Relaxed structures from a DFT study of these cases:
- an O vacancy with added 2 H near the interface of amorphous Al2O3 on amorphous InGa3Zn2O8
- an O vacancy near the interface of amorphous Al2O3 on amorphous InGa3Zn2O8

They can include metastable forms and reference structures, such as a clean host or a free molecule. Learned potentials proposed many of the starting structures, and made any amorphous part.

A periodic cell (Al52Ga30H2In10O157Zn20, charge +2), relaxed in r2SCAN:
271
Lattice="11 0 0 0 11 0 0 0 25.3497" pbc="T T T"
O 7.799 9.281 0.149
Ga 8.429 3.816 0.196
O 0.241 9.922 0.247
In 2.571 3.918 0.426
Zn 7.387 0.235 0.637
Zn 3.632 0.635 0.671
H 6.294 6.785 0.849
Ga 9.531 9.1 0.845
Ga 5.642 5.199 0.963
O 8.941 5.418 1.125
O 3.807 5.54 1.091
Ga 3.171 7.306 1.122
O 5.831 3.256 1.242
In 10.94 6.167 1.181
O 1.386 7.745 1.245
O 9.07 2.79 1.598
O 3.011 2.281 1.653
Zn 0.002 2.854 1.656
O 3.228 10.071 1.729
O 0.361 0.949 1.766
Zn 1.343 9.945 1.906
O 8.895 10.564 2.054
O 6.156 0.336 2.182
O 0.823 4.476 2.259
O 9.809 7.834 2.265
Ga 5.953 2.086 2.629
Zn 8.334 6.525 2.608
O 3.915 7.745 2.774
O 5.873 5.522 3.014
O 7.168 7.974 3.05
Ga 10.153 0.416 3.13
Zn 8.701 3.571 3.274
Ga 2.753 1.987 3.43
In 7.235 10.009 3.423
H 6.753 5.258 3.49
Ga 3.769 9.823 3.456
Ga 5.546 7.471 3.637
O 0.278 9.884 3.593
O 7.21 2.432 3.911
O 4.564 2.526 3.866
O 0.814 6.714 3.851
Ga 10.633 8.121 3.918
Zn 4.558 4.53 4.016
Ga 1.146 4.787 4.048
O 2.836 0.325 4.128
O 8.2 5.207 4.123
O 9.88 1.909 4.255
O 5.364 9.497 4.322
Zn 2.637 7.128 4.386
O 1.667 2.921 4.531
O 2.931 5.225 4.662
O 8.611 10.684 4.862
O 2.86 8.904 5.029
Zn 1.518 10.381 5.12
Ga 8.167 1.491 5.213
O 5.008 7.144 5.361
Ga 5.354 2.375 5.593
O 9.87 7.99 5.555
O 5.769 4.196 5.664
O 0.312 4.658 5.734
Zn 10.555 2.859 5.91
O 6.498 1.012 6.017
Ga 4.446 8.788 6.107
In 7.682 4.946 6.22
O 8.598 2.837 6.501
In 2.267 3.821 6.507
Zn 10.648 6.35 6.527
Zn 4.675 5.72 6.579
O 0.436 10.319 6.644
O 3.906 2.41 6.73
In 9.031 9.57 6.669
O 4.428 10.411 7.011
O 7.006 9.131 7.18
O 1.245 7.109 7.332
O 0.855 2.417 7.421
O 9.111 5.695 7.423
Ga 6.209 10.77 7.449
O 3.317 5.095 7.716
O 6.238 5.911 7.725
Ga 0.758 8.774 7.728
Zn 1.458 0.541 7.786
O 4.112 8.036 7.922
O 8.796 0.245 8.066
Ga 4.381 1.968 8.446
O 10.031 8.847 8.445
In 8.037 2.212 8.539
O 6.087 1.244 8.641
Zn 2.705 6.683 8.678
In 6.139 7.81 8.795
O 1.915 9.626 8.824
Ga 3.784 9.806 8.775
O 3.123 0.764 8.926
Ga 0.383 2.728 9.226
Ga 5.608 4.818 9.172
Zn 8.85 5.131 9.245
O 7.225 3.989 9.276
O 9.68 3.231 9.532
O 5.535 9.792 9.529
O 4.497 3.351 9.644
O 0.225 0.874 9.709
O 1.609 3.956 9.826
Ga 9.571 10.925 9.766
Ga 9.479 7.927 9.934
O 4.912 6.296 10.029
O 7.761 7.325 9.978
O 10.082 6.25 10.328
Zn 1.872 0.083 10.394
Zn 6.311 0.293 10.547
O 8.211 1.03 10.545
O 2.048 6.949 10.564
Ga 3.082 3.381 10.83
O 9.813 9.491 10.977
In 0.73 5.4 11.2
O 3.054 9.793 11.183
O 2.469 1.764 11.493
In 9.183 2.612 11.681
Zn 7.882 6.318 11.746
Ga 4.5 6.365 11.822
Ga 2.222 8.302 11.835
O 5.338 1.05 12.036
O 0.029 3.537 12.073
O 8.256 4.482 12.15
O 3.561 4.688 12.052
Zn 3.703 0.166 12.458
O 6.136 6.91 12.452
O 10.317 1.048 12.796
Ga 1.088 1.557 12.769
Ga 9.904 9.141 12.841
O 3.52 7.509 12.937
O 8.565 7.856 12.95
O 0.682 8.36 12.964
O 0.7 5.668 13.291
O 2.006 0.033 13.427
Ga 6.222 1.876 13.388
Ga 6.816 8.267 13.548
O 8.069 2.121 13.608
O 6.029 3.69 13.653
Zn 4.144 4.119 13.769
Al 7.872 4.104 13.832
O 6.632 10.063 13.761
Al 0.205 4.08 13.853
O 1.422 2.79 14.029
Al 0.77 7.099 14.259
O 9.77 10.037 14.442
Ga 9.495 0.951 14.574
O 9.583 4.034 14.595
O 7.553 5.617 14.801
Al 3.802 7.527 14.779
O 4.26 5.73 14.98
O 5.572 1.381 15.103
O 5.827 7.641 15.086
O 3.453 9.326 15.057
Al 2.077 10.483 15.082
O 2.161 6.849 15.258
O 10.409 7.301 15.324
Al 6.542 10.87 15.298
O 3.364 3.451 15.509
Al 5.928 5.817 15.614
Al 8.851 6.507 15.71
Al 1.571 2.523 15.801
O 0.901 4.317 15.849
Al 2.599 5.167 15.842
O 8.131 0.397 15.905
O 10.618 1.915 15.877
Al 10.03 9.01 15.948
O 2.383 0.95 16.01
O 0.777 9.659 16.009
O 8.34 8.227 16.07
Al 4.876 2.721 16.151
Al 9.912 3.583 16.371
O 5.898 4.152 16.471
O 5.828 9.838 16.512
Al 6.669 8.238 16.719
Al 4.161 9.382 16.693
O 9.106 5.212 16.937
O 8.209 2.905 16.953
O 4.174 7.676 17.017
O 6.779 6.397 17.181
Al 7.421 4.457 17.346
Al 8.107 1.242 17.462
O 4.44 1.966 17.646
O 2.715 5.329 17.592
O 1.695 2.581 17.744
Al 1.279 9.635 17.733
O 3.041 10.209 17.656
Al 2.823 1.035 17.883
O 10.321 9.133 18.075
O 10.476 3.489 18.178
Al 3.016 6.998 18.151
O 1.548 7.979 18.236
O 6.676 0.67 18.334
Al 1.361 4.347 18.337
O 6.996 8.585 18.443
O 9.498 0.827 18.48
Al 0.07 1.812 18.504
O 1.054 0.219 18.554
O 0.292 5.741 18.63
Al 9.616 5.076 18.92
Al 7.401 6.882 18.909
Al 10.904 7.46 18.942
O 7.639 4.807 19.077
O 9.147 6.888 19.07
Al 5.26 1.609 19.197
Al 6.53 10.116 19.335
Al 9.582 10.248 19.328
O 3.533 0.969 19.662
O 3.628 6.82 19.786
O 4.928 9.372 19.751
O 6.035 2.987 20.139
O 2.096 4.235 20.062
O 6.149 6.509 20.128
O 0.636 1.9 20.216
O 8.08 10.066 20.24
Al 1.152 0.149 20.442
Al 6.332 4.757 20.499
O 5.851 0.524 20.627
O 9.919 4.693 20.643
O 2.296 9.746 20.626
O 0.323 7.523 20.672
Al 5.069 7.855 20.71
O 10.598 10.325 20.736
Al 3.954 10.537 20.678
Al 3.099 5.52 20.831
Al 1.477 3.016 21.218
Al 6.683 1.888 21.46
O 4.545 4.743 21.546
Al 0.196 5.814 21.464
Al 1.865 8.144 21.535
O 6.365 8.56 21.832
O 1.921 6.24 21.911
Al 7.739 9.578 21.91
O 8.364 2.351 21.961
O 7.337 4.887 22.023
O 3.733 8.084 21.972
Al 9.038 4.204 22.123
O 1.147 0.417 22.25
O 2.846 2.439 22.251
O 0.559 3.942 22.361
O 4.06 10.92 22.508
Al 10.767 10.196 22.551
Al 4.259 3.402 22.672
O 9.989 5.989 22.747
O 9.255 9.065 22.69
O 7.24 0.082 22.904
O 5.743 2.459 22.853
Al 2.611 0.814 23.041
O 0.949 8.841 23.039
Al 8.556 1.365 23.455
Al 6.759 5.734 23.456
Al 9.466 7.463 23.457
Al 4.269 8.017 23.603
Al 5.513 10.838 23.554
O 10.07 0.499 23.838
O 9.388 3.747 23.921
Al 0.157 3.979 24.033
O 5.395 6.72 23.956
O 7.849 7.021 23.977
O 5.399 9.231 24.323
O 4.162 3.543 24.432
O 2.18 0.533 24.697
O 2.927 8.01 24.734
Al 5.823 2.651 24.759
O 6.739 4.493 24.77
Al 6.682 8.072 24.789
Al 1.103 8.433 24.797
O 5.232 0.915 24.939
O 7.624 1.922 24.881
O 1.042 5.176 24.978
O 10.372 7.7 24.959
O 0.613 2.604 25.069
Al 0.449 0.769 25.175

A periodic cell (Al52Ga30H2In10O157Zn20, charge +2), relaxed in r2SCAN:
271
Lattice="11 0 0 0 11 0 0 0 25.3497" pbc="T T T"
Ga 8.396 3.776 0.224
O 0.256 9.96 0.188
In 2.535 3.881 0.446
Zn 7.301 0.268 0.554
Zn 3.757 0.602 0.641
H 6.355 6.642 0.805
Ga 9.522 9.206 0.764
O 3.756 5.532 1.035
Ga 5.587 5.116 1.06
Ga 3.136 7.293 1.131
O 5.812 3.196 1.211
O 8.926 5.392 1.164
In 10.941 6.185 1.285
O 1.364 7.809 1.299
O 3.062 2.246 1.652
O 9.03 2.885 1.722
Zn 7.886 6.898 1.674
O 3.238 10.064 1.688
O 0.338 0.946 1.755
Zn 10.948 2.845 1.776
Zn 1.353 9.951 1.896
O 8.859 10.572 2.011
O 6.154 0.381 2.164
O 9.692 7.851 2.152
O 0.85 4.45 2.298
Ga 6.006 2.118 2.661
O 3.929 7.752 2.752
O 5.882 5.448 2.926
O 7.106 8.003 3.011
Ga 10.132 0.367 3.121
Zn 8.475 3.989 3.163
Ga 2.791 1.98 3.428
Ga 3.78 9.826 3.418
In 7.17 10.021 3.416
Ga 5.565 7.215 3.506
O 0.23 9.819 3.549
O 0.761 6.684 3.779
Ga 10.528 8.079 3.826
O 4.601 2.51 3.898
O 7.281 2.577 3.898
Zn 4.655 4.532 4.028
O 2.748 0.298 4.061
Ga 1.211 4.771 4.085
O 10.002 1.798 4.302
Zn 2.599 7.15 4.317
O 5.327 9.717 4.387
H 8.716 6.146 4.507
O 1.759 2.943 4.564
O 8.548 5.2 4.615
O 2.998 5.271 4.699
O 8.568 10.679 4.838
O 2.846 8.9 4.991
Ga 8.251 1.555 5.133
Zn 1.467 10.338 5.072
O 5.075 7.227 5.265
O 9.788 7.9 5.478
Ga 5.36 2.411 5.63
O 5.776 4.212 5.736
O 0.426 4.654 5.806
Zn 10.625 2.852 5.879
O 6.572 1.105 6.007
Ga 4.48 8.854 6.003
O 8.696 2.792 6.521
Zn 4.659 5.851 6.459
In 2.333 3.824 6.571
In 7.635 4.83 6.583
Zn 10.638 6.313 6.555
In 9.058 9.548 6.632
O 0.415 10.244 6.623
O 3.921 2.384 6.777
O 4.441 10.444 6.995
O 7.024 9.168 7.191
O 1.296 7.041 7.322
Ga 6.231 10.802 7.315
O 0.883 2.397 7.452
O 9.167 5.723 7.577
O 6.176 6.061 7.683
Ga 0.785 8.706 7.711
Zn 1.421 0.503 7.77
O 3.525 5.062 7.788
O 4.098 8.06 7.836
O 8.856 0.192 8.094
O 10.044 8.713 8.377
Ga 4.397 1.902 8.484
In 8.029 2.128 8.502
O 6.088 1.142 8.65
Zn 2.775 6.703 8.685
Ga 3.78 9.802 8.718
O 7.1 3.99 8.794
In 6.116 7.853 8.805
O 1.904 9.615 8.799
O 3.105 0.731 8.935
Ga 5.375 4.834 8.95
Ga 0.335 2.715 9.227
Zn 8.813 5.071 9.337
O 9.609 3.199 9.565
O 5.425 9.706 9.644
O 4.508 3.287 9.688
O 0.194 0.876 9.751
O 1.577 3.943 9.822
Ga 9.551 10.913 9.812
Ga 9.458 7.873 9.88
O 4.837 6.288 9.994
O 7.726 7.334 9.992
Zn 1.844 0.056 10.38
O 9.987 6.221 10.48
O 1.986 6.944 10.543
Zn 6.271 0.216 10.55
O 8.167 0.996 10.565
Ga 3.059 3.354 10.823
O 9.806 9.441 10.952
In 0.714 5.382 11.207
O 2.971 9.782 11.227
O 2.443 1.75 11.501
In 9.153 2.565 11.701
Zn 7.889 6.314 11.744
Ga 4.488 6.338 11.792
Ga 2.178 8.272 11.833
O 5.311 1.016 12.044
O 3.523 4.673 12.043
O 10.992 3.518 12.081
O 8.178 4.431 12.117
O 6.115 6.878 12.447
Zn 3.663 0.151 12.451
O 10.289 1.023 12.8
Ga 1.058 1.542 12.761
Ga 9.878 9.103 12.822
O 3.492 7.471 12.918
O 8.537 7.829 12.979
O 0.65 8.327 12.98
O 0.694 5.635 13.31
O 1.968 0.032 13.441
Ga 6.192 1.844 13.391
Ga 6.781 8.247 13.538
O 8.04 2.096 13.625
O 5.998 3.657 13.673
Zn 4.122 4.095 13.749
Al 7.829 4.088 13.823
O 6.619 10.044 13.77
Al 0.169 4.053 13.855
O 1.376 2.761 14.041
Al 0.746 7.07 14.27
O 9.741 10.012 14.425
Ga 9.469 0.925 14.574
O 9.544 4.026 14.6
Al 3.776 7.5 14.741
O 7.521 5.602 14.805
O 4.234 5.706 14.971
O 3.409 9.294 15.05
O 5.558 1.363 15.12
O 5.79 7.628 15.083
Al 2.044 10.469 15.078
O 2.142 6.828 15.272
O 10.386 7.279 15.338
Al 6.53 10.856 15.305
O 3.345 3.417 15.497
Al 5.897 5.807 15.619
Al 8.821 6.493 15.71
Al 1.542 2.49 15.807
Al 2.578 5.122 15.809
O 8.12 0.379 15.921
O 10.578 1.897 15.891
O 0.872 4.289 15.861
Al 10.001 8.996 15.924
O 2.37 0.922 16.026
O 0.742 9.658 16.016
O 8.318 8.213 16.081
Al 4.861 2.706 16.16
Al 9.87 3.565 16.376
O 5.869 4.149 16.486
O 5.798 9.825 16.505
Al 6.643 8.232 16.722
Al 4.133 9.364 16.67
O 8.176 2.9 17.006
O 9.062 5.201 16.953
O 4.159 7.668 17.04
O 6.734 6.404 17.197
Al 7.375 4.457 17.382
Al 8.1 1.224 17.479
O 2.689 5.28 17.559
O 4.446 1.964 17.674
O 1.676 2.559 17.744
Al 1.262 9.642 17.733
O 3.046 10.19 17.676
Al 2.833 1.025 17.892
Al 2.927 6.958 18.052
O 10.318 9.143 18.114
O 10.465 3.492 18.181
O 1.521 7.983 18.216
Al 1.305 4.331 18.296
O 6.676 0.642 18.35
O 6.962 8.597 18.446
O 9.488 0.82 18.51
Al 0.059 1.808 18.517
O 1.056 0.215 18.564
O 0.277 5.769 18.566
Al 9.61 5.114 18.891
Al 7.374 6.9 18.933
Al 10.88 7.477 18.932
O 7.569 4.884 19.108
O 9.125 6.91 19.055
Al 5.285 1.622 19.239
Al 6.553 10.119 19.377
Al 9.602 10.248 19.367
O 3.543 0.945 19.677
O 3.537 6.74 19.7
O 5.013 9.329 19.929
O 2.02 4.223 20.041
O 0.625 1.895 20.221
O 6.069 2.988 20.171
O 6.151 6.623 20.251
O 8.095 9.987 20.281
Al 1.188 0.154 20.438
Al 4.779 7.71 20.531
O 5.886 0.524 20.643
Al 6.312 4.773 20.56
O 9.948 4.767 20.608
O 2.316 9.717 20.611
O 0.304 7.538 20.667
Al 3.97 10.544 20.716
Al 3.032 5.46 20.803
O 10.61 10.377 20.782
Al 1.448 3.007 21.235
Al 6.787 1.873 21.535
O 4.519 4.764 21.492
Al 0.198 5.832 21.455
Al 1.832 8.163 21.547
O 8.469 2.561 21.868
O 1.916 6.254 21.888
O 7.351 4.981 22.037
O 3.755 8.048 21.966
Al 7.966 9.939 22.035
Al 9.053 4.302 22.083
O 1.246 0.442 22.23
O 2.872 2.48 22.219
O 0.556 3.959 22.382
O 4.077 10.929 22.499
O 6.522 9.207 22.648
Al 10.86 10.288 22.611
Al 4.28 3.439 22.667
O 9.99 5.99 22.749
O 7.474 0.498 22.765
O 5.8 2.588 22.836
O 9.367 9.161 22.763
O 0.991 8.872 23.042
Al 2.68 0.875 23.057
Al 9.51 7.5 23.447
Al 8.751 1.709 23.457
Al 6.805 5.749 23.522
Al 5.545 10.643 23.49
Al 4.168 7.974 23.659
O 10.181 0.656 23.823
O 5.466 6.821 23.791
O 9.399 3.675 23.923
O 7.894 7.067 23.957
Al 0.161 4.02 24.067
Al 6.685 8.352 24.268
O 4.14 3.506 24.428
O 5.102 9.223 24.56
O 2.237 0.608 24.705
Al 5.847 2.646 24.717
O 2.8 7.822 24.7
O 5.363 0.855 24.835
O 6.738 4.501 24.786
Al 1.074 8.416 24.812
O 7.683 2.016 24.902
O 0.994 5.227 25.027
O 10.381 7.704 24.955
O 0.645 2.67 25.131
Al 0.509 0.832 25.203
O 7.788 9.369 25.331

A periodic cell (Al52Ga30H2In10O157Zn20, charge +2), relaxed in r2SCAN:
271
Lattice="11 0 0 0 11 0 0 0 25.3497" pbc="T T T"
Ga 8.421 3.791 0.224
O 0.255 9.964 0.196
In 2.576 3.892 0.429
Zn 7.285 0.272 0.533
Zn 3.773 0.58 0.634
H 6.391 6.585 0.836
Ga 9.514 9.205 0.757
O 8.978 5.421 1.037
Ga 5.618 5.123 1.11
O 3.781 5.53 1.072
Ga 3.137 7.286 1.137
O 5.824 3.21 1.229
In 10.953 6.189 1.264
O 1.366 7.809 1.297
O 3.07 2.244 1.644
O 9.113 2.849 1.663
Zn 0.033 2.867 1.688
O 3.224 10.064 1.696
O 0.364 0.957 1.752
Zn 7.945 6.834 1.75
Zn 1.34 9.935 1.909
O 8.844 10.589 2.007
O 6.096 0.349 2.125
O 9.691 7.862 2.154
O 0.878 4.469 2.281
Ga 5.939 2.082 2.648
O 3.896 7.754 2.769
O 5.884 5.48 3.006
O 7.077 8.019 2.959
Ga 10.126 0.402 3.083
Ga 2.758 1.976 3.416
Zn 8.724 3.548 3.355
Ga 3.764 9.829 3.426
In 7.16 10.034 3.392
Ga 5.538 7.271 3.522
O 0.196 9.838 3.55
O 0.742 6.691 3.785
Ga 10.488 8.071 3.842
O 7.223 2.387 3.913
O 4.564 2.51 3.903
Zn 4.626 4.531 4.049
H 7.537 5.345 4.023
O 2.736 0.299 4.071
Ga 1.185 4.776 4.076
O 9.901 1.861 4.262
Zn 2.57 7.153 4.338
O 5.322 9.69 4.378
O 8.37 5.082 4.462
O 1.715 2.934 4.551
O 2.966 5.264 4.719
O 8.549 10.645 4.865
O 2.836 8.902 5.007
Zn 1.443 10.326 5.067
Ga 8.184 1.461 5.224
O 5.061 7.226 5.285
O 9.869 7.964 5.542
Ga 5.33 2.371 5.633
O 5.756 4.176 5.742
O 0.366 4.648 5.775
Zn 10.593 2.84 5.906
Ga 4.471 8.852 6.022
O 6.522 1.069 6.099
O 8.677 2.747 6.539
In 7.63 4.809 6.546
Zn 4.643 5.842 6.471
Zn 10.618 6.329 6.52
In 2.306 3.83 6.557
O 0.431 10.283 6.648
In 9.015 9.527 6.665
O 3.882 2.37 6.776
O 4.415 10.428 7.023
O 6.99 9.134 7.209
O 1.27 7.046 7.323
Ga 6.2 10.765 7.424
O 0.862 2.413 7.451
O 9.162 5.681 7.536
O 6.17 6.034 7.675
Ga 0.766 8.719 7.704
Zn 1.445 0.523 7.76
O 3.493 5.058 7.785
O 4.088 8.039 7.856
O 8.794 0.176 8.109
O 10.034 8.741 8.405
Ga 4.363 1.899 8.485
In 8 2.124 8.538
O 6.054 1.152 8.706
Zn 2.737 6.696 8.677
Ga 3.753 9.77 8.742
O 7.097 3.988 8.815
In 6.105 7.82 8.814
O 1.889 9.571 8.839
O 3.074 0.721 8.936
Ga 5.376 4.819 8.957
Ga 0.321 2.711 9.234
Zn 8.803 5.081 9.317
O 9.597 3.198 9.572
O 5.44 9.712 9.615
O 0.176 0.869 9.748
O 4.486 3.286 9.683
O 1.567 3.934 9.827
Ga 9.537 10.901 9.813
Ga 9.461 7.873 9.901
O 4.855 6.272 10.003
O 7.734 7.303 9.983
Zn 1.817 0.033 10.38
O 10.002 6.213 10.454
Zn 6.258 0.218 10.578
O 8.162 0.992 10.579
O 2.002 6.927 10.555
Ga 3.046 3.349 10.829
O 9.793 9.439 10.969
In 0.713 5.376 11.212
O 2.982 9.779 11.224
O 2.434 1.739 11.497
In 9.153 2.564 11.708
Zn 7.878 6.304 11.747
Ga 4.484 6.331 11.797
Ga 2.184 8.268 11.834
O 3.521 4.665 12.049
O 5.302 1.019 12.062
O 10.993 3.511 12.089
O 8.181 4.43 12.127
O 6.112 6.883 12.447
Zn 3.651 0.156 12.455
O 10.285 1.019 12.807
Ga 1.053 1.541 12.763
Ga 9.879 9.1 12.836
O 3.494 7.468 12.923
O 8.539 7.821 12.981
O 0.653 8.324 12.979
O 0.694 5.633 13.312
O 1.96 0.026 13.441
Ga 6.194 1.846 13.402
Ga 6.785 8.245 13.543
O 8.042 2.098 13.633
O 6.001 3.659 13.681
Zn 4.123 4.092 13.753
Al 7.833 4.086 13.832
O 6.629 10.044 13.773
Al 0.174 4.052 13.864
O 1.384 2.758 14.042
Al 0.75 7.069 14.27
O 9.748 10.008 14.438
Ga 9.473 0.922 14.581
O 9.548 4.025 14.606
Al 3.781 7.5 14.747
O 7.525 5.601 14.811
O 4.238 5.705 14.974
O 3.417 9.297 15.048
O 5.563 1.361 15.128
O 5.797 7.626 15.087
Al 2.048 10.466 15.078
O 2.146 6.828 15.273
O 10.393 7.277 15.341
Al 6.537 10.854 15.308
O 3.349 3.416 15.501
Al 5.901 5.806 15.625
Al 8.828 6.49 15.712
Al 1.549 2.489 15.808
Al 2.582 5.123 15.811
O 8.125 0.38 15.925
O 10.584 1.897 15.896
O 0.878 4.289 15.857
Al 10.01 8.992 15.938
O 2.376 0.92 16.025
O 0.753 9.651 16.018
O 8.325 8.209 16.085
Al 4.866 2.707 16.165
Al 9.874 3.565 16.381
O 5.873 4.149 16.492
O 5.806 9.822 16.507
Al 6.651 8.23 16.726
Al 4.14 9.365 16.669
O 8.181 2.901 17.009
O 9.068 5.202 16.958
O 4.159 7.667 17.033
O 6.736 6.403 17.203
Al 7.381 4.459 17.387
Al 8.104 1.226 17.481
O 2.694 5.282 17.559
O 4.449 1.964 17.676
O 1.683 2.559 17.742
Al 1.273 9.64 17.735
O 3.055 10.188 17.678
Al 2.839 1.024 17.892
Al 2.934 6.958 18.054
O 10.323 9.141 18.109
O 10.472 3.493 18.183
O 1.527 7.982 18.223
O 6.681 0.642 18.348
Al 1.314 4.331 18.299
O 6.972 8.597 18.448
O 9.495 0.82 18.508
Al 0.066 1.807 18.514
O 1.063 0.214 18.56
O 0.285 5.767 18.573
Al 9.616 5.114 18.897
Al 7.382 6.901 18.937
Al 10.887 7.475 18.94
O 7.577 4.885 19.113
O 9.133 6.91 19.059
Al 5.29 1.623 19.24
Al 6.56 10.121 19.377
Al 9.61 10.249 19.363
O 3.546 0.944 19.678
O 3.55 6.742 19.699
O 5.02 9.329 19.924
O 2.041 4.22 20.035
O 0.636 1.896 20.217
O 6.075 2.989 20.167
O 6.161 6.625 20.256
O 8.104 9.993 20.279
Al 1.198 0.154 20.434
Al 4.791 7.713 20.535
O 5.894 0.525 20.64
Al 6.32 4.774 20.564
O 9.951 4.766 20.614
O 2.323 9.713 20.607
O 0.308 7.535 20.675
Al 3.976 10.54 20.713
Al 3.044 5.462 20.8
O 10.621 10.375 20.776
Al 1.47 3.003 21.228
Al 6.796 1.872 21.53
O 4.531 4.766 21.489
Al 0.21 5.822 21.463
Al 1.841 8.161 21.548
O 8.474 2.554 21.86
O 1.929 6.257 21.885
O 7.356 4.982 22.043
O 3.766 8.05 21.97
Al 7.977 9.937 22.033
Al 9.052 4.296 22.084
O 1.255 0.444 22.225
O 2.888 2.475 22.218
O 0.589 3.972 22.366
O 4.089 10.927 22.491
O 6.528 9.204 22.631
Al 10.869 10.286 22.603
Al 4.295 3.438 22.66
O 7.476 0.494 22.77
O 5.813 2.589 22.828
O 10.007 5.977 22.764
O 9.379 9.155 22.754
O 1.007 8.879 23.043
Al 2.692 0.868 23.053
Al 9.518 7.495 23.446
Al 8.763 1.715 23.46
Al 6.811 5.748 23.534
Al 5.565 10.658 23.475
Al 4.18 7.985 23.665
O 10.19 0.649 23.816
O 5.475 6.829 23.812
O 9.424 3.647 23.906
O 7.9 7.074 23.945
Al 0.182 4.023 24.048
Al 6.696 8.361 24.255
O 4.162 3.519 24.418
O 5.117 9.241 24.552
O 2.252 0.581 24.698
Al 5.87 2.666 24.711
O 2.813 7.827 24.708
O 5.368 0.873 24.822
O 6.755 4.484 24.779
Al 1.083 8.426 24.812
O 7.691 2.02 24.904
O 10.393 7.716 24.949
O 1.027 5.218 25.016
O 0.687 2.659 25.09
Al 0.525 0.819 25.187
O 7.796 9.386 25.31
